Relaxed structures from a DFT study of N at the Σ3 (112)[1-10] symmetric tilt grain boundary in fcc Cu

They can include metastable forms and reference structures, such as a clean host or a free molecule. Learned potentials proposed many of the starting structures, and made any amorphous part.

A periodic cell (Cu232N), relaxed in r2SCAN with the first 20 atoms held:
233
Lattice="5.0567 6.1932 0 -5.0567 6.1932 0 0 0 42.5377" pbc="T T T"
Cu 0 0.061 0.922
Cu -1.264 4.151 0.874
Cu 1.264 4.15 0.874
Cu -2.528 6.254 0.922
Cu 0 6.254 0.922
Cu 2.528 6.254 0.922
Cu -1.264 10.344 0.874
Cu 1.264 10.344 0.874
Cu -2.529 3.63 40.982
Cu 0 3.63 40.982
Cu 2.529 3.63 40.982
Cu 0 9.823 40.982
Cu -3.793 5.758 41.424
Cu -1.264 5.758 41.424
Cu 1.264 5.758 41.424
Cu 3.793 5.758 41.424
Cu -1.264 1.926 42.401
Cu 1.264 1.926 42.401
Cu -1.264 8.119 42.401
Cu 1.264 8.119 42.401
Cu 0.002 2.326 2.019
Cu -2.527 8.519 2.019
Cu 0.001 8.519 2.019
Cu 2.53 8.519 2.019
Cu 1.266 6.575 2.949
Cu -3.791 6.575 2.951
Cu -1.263 6.575 2.951
Cu 3.795 6.575 2.95
Cu -2.525 4.489 3.229
Cu 0.003 4.49 3.23
Cu 2.532 4.49 3.229
Cu 0.003 10.683 3.228
Cu -1.261 2.525 4.198
Cu 1.267 2.525 4.198
Cu -1.262 8.718 4.198
Cu 1.267 8.718 4.198
Cu 0.002 0.472 5.018
Cu -2.527 6.665 5.018
Cu 0.002 6.665 5.016
Cu 2.53 6.665 5.016
Cu -1.263 4.601 5.541
Cu 1.265 4.601 5.54
Cu -1.263 10.794 5.541
Cu 1.265 10.794 5.539
Cu 0.001 2.564 6.379
Cu -2.527 8.757 6.379
Cu 0.001 8.757 6.378
Cu 2.53 8.757 6.377
Cu -3.793 6.685 7.139
Cu -1.264 6.685 7.138
Cu 1.264 6.685 7.136
Cu 3.792 6.685 7.137
Cu -2.531 4.623 7.779
Cu -0.001 4.623 7.779
Cu 2.526 4.624 7.779
Cu -0.001 10.817 7.779
Cu -1.266 2.568 8.557
Cu 1.263 2.568 8.558
Cu -1.266 8.761 8.558
Cu 1.263 8.761 8.556
Cu -0.003 0.499 9.294
Cu -2.53 6.692 9.294
Cu -0.002 6.691 9.293
Cu 2.525 6.691 9.293
Cu -1.267 4.63 9.984
Cu 1.261 4.63 9.986
Cu -1.269 10.824 9.984
Cu 1.26 10.823 9.986
Cu -0.004 2.569 10.739
Cu -2.532 8.762 10.739
Cu -0.003 8.761 10.736
Cu 2.525 8.762 10.736
Cu -3.797 6.696 11.465
Cu -1.267 6.697 11.466
Cu 1.26 6.696 11.465
Cu 3.787 6.698 11.465
Cu -2.532 4.632 12.173
Cu -0.005 4.633 12.177
Cu 2.522 4.633 12.177
Cu -0.008 10.825 12.173
Cu -1.272 2.571 12.921
Cu 1.259 2.57 12.924
Cu -1.267 8.764 12.921
Cu 1.259 8.762 12.92
Cu -0.008 0.504 13.639
Cu -2.533 6.697 13.639
Cu -0.004 6.698 13.645
Cu 2.52 6.698 13.644
Cu 1.257 10.825 14.348
Cu -1.271 4.634 14.363
Cu 1.258 4.633 14.368
Cu -1.272 10.827 14.363
Cu -0.013 2.569 15.106
Cu -2.529 8.762 15.106
Cu -0.004 8.763 15.114
Cu 2.518 8.763 15.114
Cu -3.801 6.701 15.807
Cu -1.267 6.702 15.819
Cu 1.256 6.703 15.829
Cu 3.78 6.702 15.819
Cu -2.547 4.634 16.529
Cu -0.016 4.63 16.546
Cu 2.526 4.63 16.546
Cu 0 10.827 16.529
Cu -1.291 2.571 17.312
Cu 1.254 2.564 17.277
Cu -1.257 8.765 17.313
Cu 1.254 8.761 17.328
Cu -0.016 0.495 17.975
Cu -2.532 6.689 17.976
Cu -0.01 6.7 17.999
Cu 2.518 6.701 17.999
Cu -1.299 4.617 18.719
Cu 1.254 4.631 18.699
Cu -1.251 10.811 18.72
Cu 1.253 10.807 18.719
Cu -0.105 2.579 19.479
Cu -2.445 8.773 19.479
Cu 0.017 8.736 19.612
Cu 2.49 8.736 19.614
Cu -3.803 6.608 20.129
Cu -1.253 6.626 20.139
Cu 1.253 6.62 20.14
Cu 3.76 6.627 20.139
N 1.254 2.241 20.767
Cu -1.312 4.118 21.135
Cu -1.24 10.308 21.135
Cu 1.252 10.353 21.108
Cu 1.253 4.118 21.158
Cu -2.522 6.003 22.126
Cu -0.003 6.015 22.114
Cu 2.508 6.015 22.114
Cu -0.031 12.195 22.126
Cu 1.251 8.16 22.254
Cu -1.314 1.92 22.426
Cu -1.241 8.112 22.431
Cu 1.251 1.865 22.629
Cu -2.554 3.88 23.349
Cu 0 10.072 23.35
Cu -0.033 3.891 23.378
Cu 2.536 3.891 23.378
Cu -3.805 5.941 24.201
Cu -1.278 5.943 24.19
Cu 1.252 5.926 24.19
Cu 3.782 5.942 24.19
Cu 0.003 7.998 24.703
Cu 2.502 7.999 24.701
Cu -0.028 1.806 24.765
Cu -2.524 7.999 24.766
Cu 1.253 10.032 25.546
Cu -1.287 3.839 25.551
Cu 1.253 3.833 25.555
Cu -1.264 10.032 25.551
Cu -2.538 5.898 26.322
Cu -0.013 5.901 26.305
Cu 2.521 5.9 26.305
Cu -0.011 12.092 26.322
Cu 1.255 7.958 26.949
Cu -1.282 1.765 26.961
Cu 1.255 1.763 26.974
Cu -1.265 7.959 26.962
Cu -2.541 3.812 27.734
Cu -0.012 3.813 27.729
Cu 2.522 3.813 27.729
Cu -0.006 10.005 27.735
Cu -3.801 5.873 28.474
Cu -1.271 5.874 28.471
Cu 1.256 5.876 28.459
Cu 3.782 5.874 28.471
Cu -0.01 1.737 29.164
Cu -2.533 7.931 29.164
Cu -0.005 7.931 29.163
Cu 2.519 7.93 29.162
Cu -1.272 3.79 29.91
Cu 1.257 3.791 29.907
Cu -1.271 9.985 29.911
Cu 1.257 9.984 29.913
Cu -2.535 5.848 30.641
Cu -0.004 5.848 30.636
Cu 2.52 5.849 30.636
Cu -0.007 12.042 30.641
Cu -1.27 1.712 31.35
Cu 1.259 1.712 31.348
Cu -1.269 7.905 31.349
Cu 1.259 7.905 31.35
Cu -2.534 3.767 32.092
Cu -0.005 3.767 32.09
Cu 2.523 3.766 32.09
Cu -0.005 9.96 32.092
Cu -3.797 5.823 32.818
Cu -1.267 5.823 32.814
Cu 1.26 5.822 32.814
Cu 3.787 5.822 32.813
Cu -0.004 1.687 33.528
Cu -2.532 7.881 33.528
Cu -0.004 7.881 33.528
Cu 2.525 7.88 33.528
Cu -1.268 3.742 34.277
Cu 1.261 3.742 34.277
Cu -1.267 9.936 34.277
Cu 1.261 9.935 34.278
Cu -2.53 5.798 34.99
Cu -0.002 5.798 34.99
Cu 2.526 5.798 34.99
Cu -0.004 11.991 34.99
Cu -1.266 1.664 35.702
Cu 1.262 1.664 35.702
Cu -1.266 7.858 35.701
Cu 1.262 7.858 35.702
Cu -2.53 3.718 36.475
Cu -0.002 3.719 36.474
Cu 2.527 3.719 36.474
Cu -0.002 9.912 36.475
Cu -3.793 5.77 37.158
Cu -1.265 5.771 37.16
Cu 1.263 5.77 37.159
Cu 3.791 5.77 37.16
Cu 0 1.641 37.866
Cu -2.528 7.835 37.866
Cu 0 7.835 37.866
Cu 2.528 7.835 37.866
Cu -1.264 3.691 38.694
Cu 1.264 3.691 38.693
Cu -1.264 9.885 38.694
Cu 1.264 9.885 38.694
Cu -2.528 5.739 39.312
Cu 0.001 5.739 39.312
Cu 2.529 5.739 39.312
Cu 0.001 11.932 39.312
Cu -1.263 1.616 40.018
Cu 1.266 1.615 40.018
Cu -1.262 7.809 40.018
Cu 1.266 7.809 40.017

A periodic cell (Cu232N), relaxed in r2SCAN with the first 20 atoms held:
233
Lattice="5.0567 6.1932 0 -5.0567 6.1932 0 0 0 42.5377" pbc="T T T"
Cu 0 0.061 0.922
Cu -1.264 4.151 0.874
Cu 1.264 4.15 0.874
Cu -2.528 6.254 0.922
Cu 0 6.254 0.922
Cu 2.528 6.254 0.922
Cu -1.264 10.344 0.874
Cu 1.264 10.344 0.874
Cu -2.529 3.63 40.982
Cu 0 3.63 40.982
Cu 2.529 3.63 40.982
Cu 0 9.823 40.982
Cu -3.793 5.758 41.424
Cu -1.264 5.758 41.424
Cu 1.264 5.758 41.424
Cu 3.793 5.758 41.424
Cu -1.264 1.926 42.401
Cu 1.264 1.926 42.401
Cu -1.264 8.119 42.401
Cu 1.264 8.119 42.401
Cu 0.001 2.332 2.02
Cu -2.528 8.525 2.02
Cu 0.001 8.525 2.021
Cu 2.53 8.525 2.02
Cu -3.791 6.589 2.957
Cu -1.263 6.59 2.956
Cu 1.265 6.59 2.956
Cu 3.794 6.59 2.956
Cu -2.527 4.505 3.224
Cu 0.002 4.505 3.223
Cu 2.53 4.505 3.223
Cu 0.003 10.699 3.224
Cu -1.262 2.552 4.2
Cu 1.266 2.552 4.201
Cu -1.263 8.745 4.2
Cu 1.266 8.745 4.202
Cu 0 0.51 5.025
Cu -2.528 6.703 5.025
Cu 0.001 6.703 5.024
Cu 2.529 6.703 5.024
Cu -1.265 4.639 5.537
Cu 1.264 4.639 5.537
Cu -1.264 10.832 5.536
Cu 1.264 10.832 5.541
Cu -0.001 2.61 6.384
Cu -2.53 8.803 6.384
Cu -0.002 8.803 6.383
Cu 2.529 8.803 6.383
Cu -3.795 6.735 7.146
Cu -1.267 6.735 7.145
Cu 1.262 6.736 7.145
Cu 3.79 6.736 7.145
Cu -2.531 4.677 7.784
Cu -0.004 4.677 7.782
Cu 2.524 4.677 7.782
Cu -0.006 10.87 7.783
Cu -1.268 2.627 8.566
Cu 1.26 2.627 8.567
Cu -1.269 8.82 8.566
Cu 1.26 8.82 8.562
Cu -0.006 0.562 9.303
Cu -2.533 6.755 9.303
Cu -0.005 6.756 9.303
Cu 2.522 6.756 9.302
Cu -3.8 4.698 9.989
Cu -1.269 4.697 9.994
Cu 1.257 4.698 9.992
Cu 3.783 4.697 9.993
Cu -0.008 2.64 10.749
Cu -2.535 8.833 10.749
Cu -0.005 8.834 10.745
Cu 2.519 8.834 10.746
Cu -3.801 6.773 11.476
Cu -1.271 6.771 11.477
Cu 1.255 6.772 11.48
Cu 3.781 6.77 11.477
Cu -2.54 4.713 12.182
Cu -0.009 4.71 12.19
Cu 2.517 4.71 12.19
Cu -0.009 10.906 12.182
Cu -1.281 2.653 12.931
Cu 1.254 2.656 12.937
Cu -1.268 8.846 12.931
Cu 1.254 8.847 12.94
Cu -0.014 0.597 13.651
Cu -2.536 6.79 13.652
Cu -0.01 6.786 13.663
Cu 2.516 6.786 13.663
Cu -3.805 4.724 14.368
Cu -1.281 4.728 14.365
Cu 1.252 4.732 14.381
Cu 3.784 4.729 14.365
Cu -0.029 2.675 15.115
Cu -2.525 8.867 15.115
Cu -0.01 8.86 15.139
Cu 2.512 8.86 15.138
Cu -3.807 6.791 15.809
Cu -1.274 6.802 15.838
Cu 1.25 6.81 15.845
Cu 3.774 6.803 15.837
Cu -2.543 4.722 16.552
Cu -0.024 4.75 16.553
Cu 2.523 4.75 16.554
Cu -0.016 10.914 16.552
Cu 1.25 2.734 17.236
Cu -1.309 2.667 17.363
Cu 1.249 8.844 17.377
Cu -1.249 8.86 17.364
Cu -0.061 0.562 17.998
Cu -2.499 6.756 17.998
Cu -0.007 6.795 18.034
Cu 2.504 6.796 18.034
Cu -3.808 4.666 18.738
Cu -1.282 4.705 18.739
Cu 1.249 4.736 18.749
Cu 3.778 4.705 18.74
N 1.248 1.73 18.858
Cu -0.004 8.879 19.719
Cu 2.5 8.879 19.719
Cu -0.082 2.739 19.833
Cu -2.481 8.932 19.833
Cu -1.248 6.73 20.187
Cu 1.247 6.749 20.185
Cu 3.742 6.729 20.187
Cu -3.81 6.623 20.253
Cu -1.299 4.403 21.155
Cu 1.246 4.41 21.18
Cu -1.267 10.596 21.157
Cu 1.245 10.563 21.177
Cu -1.29 2.163 22.149
Cu 1.245 2.147 22.215
Cu -0.02 6.253 22.247
Cu 2.511 6.254 22.248
Cu 1.243 8.346 22.163
Cu -1.279 8.356 22.152
Cu -0.031 0.047 22.262
Cu -2.534 6.239 22.262
Cu -2.551 3.961 23.338
Cu -0.027 3.968 23.321
Cu 2.515 3.968 23.322
Cu -0.018 10.154 23.339
Cu -3.813 5.901 24.288
Cu -1.281 5.891 24.284
Cu 1.243 5.892 24.273
Cu 3.769 5.892 24.284
Cu -0.027 1.79 24.524
Cu -2.545 7.983 24.526
Cu -0.021 7.98 24.528
Cu 2.505 7.98 24.529
Cu -1.284 3.738 25.514
Cu 1.242 3.74 25.508
Cu -1.288 9.932 25.515
Cu 1.243 9.934 25.518
Cu -2.547 5.785 26.347
Cu -0.018 5.783 26.346
Cu 2.504 5.783 26.345
Cu -0.023 11.978 26.347
Cu -1.285 1.656 26.85
Cu 1.244 1.659 26.849
Cu 1.244 7.85 26.85
Cu -1.284 7.85 26.85
Cu -2.547 3.688 27.699
Cu -0.019 3.688 27.699
Cu 2.507 3.687 27.699
Cu -0.021 9.882 27.699
Cu -3.811 5.761 28.463
Cu -1.281 5.761 28.465
Cu 1.246 5.759 28.466
Cu 3.773 5.761 28.464
Cu -0.016 1.628 29.098
Cu -2.545 7.822 29.099
Cu -0.016 7.822 29.098
Cu 2.511 7.822 29.097
Cu -1.28 3.682 29.882
Cu 1.248 3.682 29.883
Cu -1.28 9.876 29.882
Cu 1.248 9.876 29.881
Cu -2.543 5.751 30.621
Cu -0.015 5.751 30.622
Cu 2.514 5.751 30.622
Cu -0.014 11.944 30.621
Cu -1.277 1.62 31.309
Cu 1.252 1.619 31.309
Cu -1.277 7.813 31.309
Cu 1.252 7.813 31.309
Cu -2.541 3.68 32.067
Cu -0.012 3.68 32.067
Cu 2.516 3.68 32.067
Cu -0.012 9.874 32.067
Cu -3.803 5.745 32.796
Cu -1.275 5.745 32.796
Cu 1.253 5.745 32.797
Cu 3.782 5.745 32.796
Cu -0.01 1.616 33.501
Cu -2.538 7.809 33.501
Cu -0.009 7.809 33.502
Cu 2.519 7.809 33.502
Cu -1.273 3.677 34.257
Cu 1.255 3.677 34.258
Cu -1.273 9.87 34.258
Cu 1.255 9.87 34.258
Cu -2.536 5.74 34.974
Cu -0.008 5.74 34.974
Cu 2.521 5.74 34.974
Cu -0.007 11.933 34.974
Cu -1.27 1.612 35.684
Cu 1.258 1.612 35.684
Cu -1.271 7.806 35.685
Cu 1.258 7.806 35.685
Cu -2.534 3.674 36.46
Cu -0.006 3.675 36.46
Cu 2.523 3.674 36.46
Cu -0.006 9.867 36.46
Cu -3.797 5.732 37.149
Cu -1.269 5.733 37.149
Cu 1.26 5.732 37.149
Cu 3.788 5.732 37.149
Cu -0.003 1.61 37.857
Cu -2.532 7.803 37.857
Cu -0.003 7.803 37.857
Cu 2.525 7.803 37.856
Cu -1.267 3.669 38.683
Cu 1.262 3.669 38.683
Cu -1.266 9.862 38.683
Cu 1.262 9.862 38.683
Cu -2.53 5.721 39.309
Cu -0.001 5.721 39.308
Cu 2.527 5.72 39.309
Cu -0.001 11.914 39.308
Cu -1.265 1.607 40.015
Cu 1.264 1.606 40.015
Cu -1.265 7.799 40.015
Cu 1.264 7.799 40.015

A periodic cell (Cu232N), relaxed in r2SCAN with the first 20 atoms held:
233
Lattice="5.0567 6.1932 0 -5.0567 6.1932 0 0 0 42.5377" pbc="T T T"
Cu 0 0.061 0.922
Cu -1.264 4.151 0.874
Cu 1.264 4.15 0.874
Cu -2.528 6.254 0.922
Cu 0 6.254 0.922
Cu 2.528 6.254 0.922
Cu -1.264 10.344 0.874
Cu 1.264 10.344 0.874
Cu -2.529 3.63 40.982
Cu 0 3.63 40.982
Cu 2.529 3.63 40.982
Cu 0 9.823 40.982
Cu -3.793 5.758 41.424
Cu -1.264 5.758 41.424
Cu 1.264 5.758 41.424
Cu 3.793 5.758 41.424
Cu -1.264 1.926 42.401
Cu 1.264 1.926 42.401
Cu -1.264 8.119 42.401
Cu 1.264 8.119 42.401
Cu 0.002 2.329 2.021
Cu -2.526 8.522 2.021
Cu 0.002 8.523 2.021
Cu 2.53 8.523 2.021
Cu -3.79 6.582 2.954
Cu -1.262 6.582 2.954
Cu 1.266 6.582 2.955
Cu 3.795 6.582 2.954
Cu -2.525 4.497 3.229
Cu 0.004 4.497 3.229
Cu 2.532 4.497 3.229
Cu 0.004 10.691 3.229
Cu -1.261 2.537 4.202
Cu 1.268 2.537 4.202
Cu -1.261 8.73 4.203
Cu 1.268 8.73 4.202
Cu 0.002 0.489 5.023
Cu -2.526 6.682 5.023
Cu 0.002 6.682 5.024
Cu 2.531 6.682 5.023
Cu -1.262 4.618 5.544
Cu 1.266 4.617 5.544
Cu -1.262 10.811 5.544
Cu 1.266 10.811 5.544
Cu 0.002 2.583 6.385
Cu -2.527 8.777 6.385
Cu 0.002 8.777 6.386
Cu 2.531 8.777 6.385
Cu -3.792 6.706 7.146
Cu -1.264 6.706 7.147
Cu 1.265 6.706 7.146
Cu 3.793 6.706 7.146
Cu -2.529 4.646 7.787
Cu -0.001 4.645 7.787
Cu 2.527 4.645 7.786
Cu -0.001 10.839 7.787
Cu -1.265 2.592 8.568
Cu 1.263 2.592 8.567
Cu -1.265 8.786 8.567
Cu 1.264 8.785 8.567
Cu -0.002 0.525 9.304
Cu -2.53 6.718 9.305
Cu -0.001 6.718 9.305
Cu 2.527 6.718 9.304
Cu -3.795 4.658 9.994
Cu -1.267 4.658 9.995
Cu 1.262 4.658 9.994
Cu 3.79 4.658 9.994
Cu -0.002 2.599 10.752
Cu -2.531 8.791 10.752
Cu -0.003 8.791 10.751
Cu 2.526 8.792 10.752
Cu -3.796 6.728 11.48
Cu -1.267 6.728 11.479
Cu 1.261 6.728 11.479
Cu 3.789 6.728 11.48
Cu -2.533 4.665 12.186
Cu -0.003 4.665 12.185
Cu 2.524 4.665 12.185
Cu -0.004 10.858 12.185
Cu -1.269 2.605 12.942
Cu 1.26 2.605 12.941
Cu -1.268 8.798 12.942
Cu 1.26 8.797 12.941
Cu -0.006 0.542 13.659
Cu -2.534 6.736 13.657
Cu -0.005 6.736 13.657
Cu 2.524 6.736 13.659
Cu -3.799 4.671 14.368
Cu -1.27 4.672 14.366
Cu 1.258 4.672 14.369
Cu 3.787 4.672 14.369
Cu -0.006 2.609 15.142
Cu -2.535 8.803 15.142
Cu -0.006 8.804 15.142
Cu 2.521 8.802 15.143
Cu -3.8 6.746 15.834
Cu -1.271 6.746 15.83
Cu 1.257 6.746 15.834
Cu 3.785 6.747 15.838
Cu -2.534 4.673 16.539
Cu -0.01 4.673 16.538
Cu 2.519 4.678 16.539
Cu -0.006 10.871 16.54
Cu -1.273 2.615 17.366
Cu 1.258 2.618 17.366
Cu -1.272 8.81 17.361
Cu 1.254 8.811 17.367
Cu -0.006 0.571 18
Cu -2.536 6.754 17.99
Cu -0.01 6.754 17.99
Cu 2.517 6.764 18.001
Cu -3.8 4.682 18.698
Cu -1.273 4.674 18.705
Cu 1.254 4.683 18.697
Cu 3.783 4.691 18.685
Cu -0.009 2.66 19.662
Cu -2.535 8.852 19.655
Cu -0.014 8.852 19.656
Cu 2.518 8.853 19.663
Cu -3.795 6.718 20.115
Cu -1.274 6.69 20.109
Cu 1.248 6.72 20.116
Cu 3.783 6.738 20.125
Cu -1.274 4.339 21.102
Cu 1.245 4.367 21.08
Cu -1.274 10.601 21.056
Cu 1.265 10.558 21.082
Cu -1.274 8.329 21.912
Cu 1.212 2.128 22.036
Cu 1.295 8.32 22.041
Cu -1.275 2.11 22.137
Cu 0.001 0.025 22.17
Cu -2.536 6.205 22.174
Cu -0.012 6.205 22.174
Cu 2.508 6.216 22.169
Cu 2.439 3.962 23.236
Cu 0.067 10.156 23.238
Cu -2.524 3.934 23.277
Cu -0.026 3.935 23.276
N -1.275 8.905 23.783
Cu -1.275 5.844 24.228
Cu -3.812 5.86 24.219
Cu 1.262 5.86 24.218
Cu 3.782 5.888 24.208
Cu -0.025 1.774 24.526
Cu 2.531 7.967 24.529
Cu -2.618 7.885 24.675
Cu 0.068 7.887 24.676
Cu -1.275 3.747 25.502
Cu 1.224 3.755 25.514
Cu 1.283 9.948 25.515
Cu -1.275 9.965 25.522
Cu -2.544 5.822 26.317
Cu -0.005 5.823 26.317
Cu 2.522 5.822 26.308
Cu -0.014 12.016 26.308
Cu -1.274 1.694 26.871
Cu 1.236 1.688 26.903
Cu -1.274 7.877 26.937
Cu 1.273 7.88 26.903
Cu -2.534 3.736 27.701
Cu -0.012 3.737 27.701
Cu 2.516 3.738 27.696
Cu -0.006 9.931 27.697
Cu 3.784 5.81 28.446
Cu -3.802 5.802 28.457
Cu -1.272 5.803 28.459
Cu 1.257 5.802 28.457
Cu -0.011 1.669 29.116
Cu -2.54 7.865 29.125
Cu -0.002 7.865 29.125
Cu 2.526 7.862 29.116
Cu -1.271 3.723 29.885
Cu 1.256 3.722 29.885
Cu -1.271 9.921 29.883
Cu 1.259 9.916 29.885
Cu -2.534 5.788 30.623
Cu -0.006 5.787 30.623
Cu 2.524 5.786 30.616
Cu -0.007 11.979 30.615
Cu -1.269 1.654 31.322
Cu 1.256 1.653 31.319
Cu -1.269 7.849 31.319
Cu 1.262 7.846 31.32
Cu -2.533 3.714 32.072
Cu -0.006 3.713 32.072
Cu 2.522 3.712 32.07
Cu -0.005 9.906 32.07
Cu -3.799 5.773 32.796
Cu -1.268 5.774 32.799
Cu 1.262 5.773 32.796
Cu 3.788 5.773 32.796
Cu -0.003 1.643 33.509
Cu -2.532 7.836 33.506
Cu -0.003 7.836 33.506
Cu 2.525 7.837 33.509
Cu -1.267 3.702 34.263
Cu 1.261 3.702 34.262
Cu -1.267 9.895 34.26
Cu 1.261 9.895 34.262
Cu -2.532 5.762 34.975
Cu -0.001 5.762 34.975
Cu 2.527 5.761 34.976
Cu -0.003 11.955 34.976
Cu -1.266 1.632 35.689
Cu 1.263 1.632 35.688
Cu -1.266 7.825 35.687
Cu 1.262 7.825 35.689
Cu -2.53 3.69 36.464
Cu -0.001 3.69 36.463
Cu 2.527 3.691 36.462
Cu -0.002 9.884 36.463
Cu -1.265 5.746 37.148
Cu -3.794 5.746 37.151
Cu 1.264 5.746 37.151
Cu 3.792 5.746 37.151
Cu 0 1.621 37.858
Cu -2.528 7.815 37.859
Cu 0 7.815 37.859
Cu 2.528 7.814 37.858
Cu -1.264 3.677 38.685
Cu 1.264 3.677 38.685
Cu -1.264 9.871 38.685
Cu 1.264 9.87 38.686
Cu -2.527 5.727 39.307
Cu 0 5.728 39.308
Cu 2.529 5.727 39.309
Cu 0.001 11.92 39.309
Cu -1.262 1.61 40.015
Cu 1.266 1.61 40.015
Cu -1.262 7.803 40.016
Cu 1.266 7.803 40.015
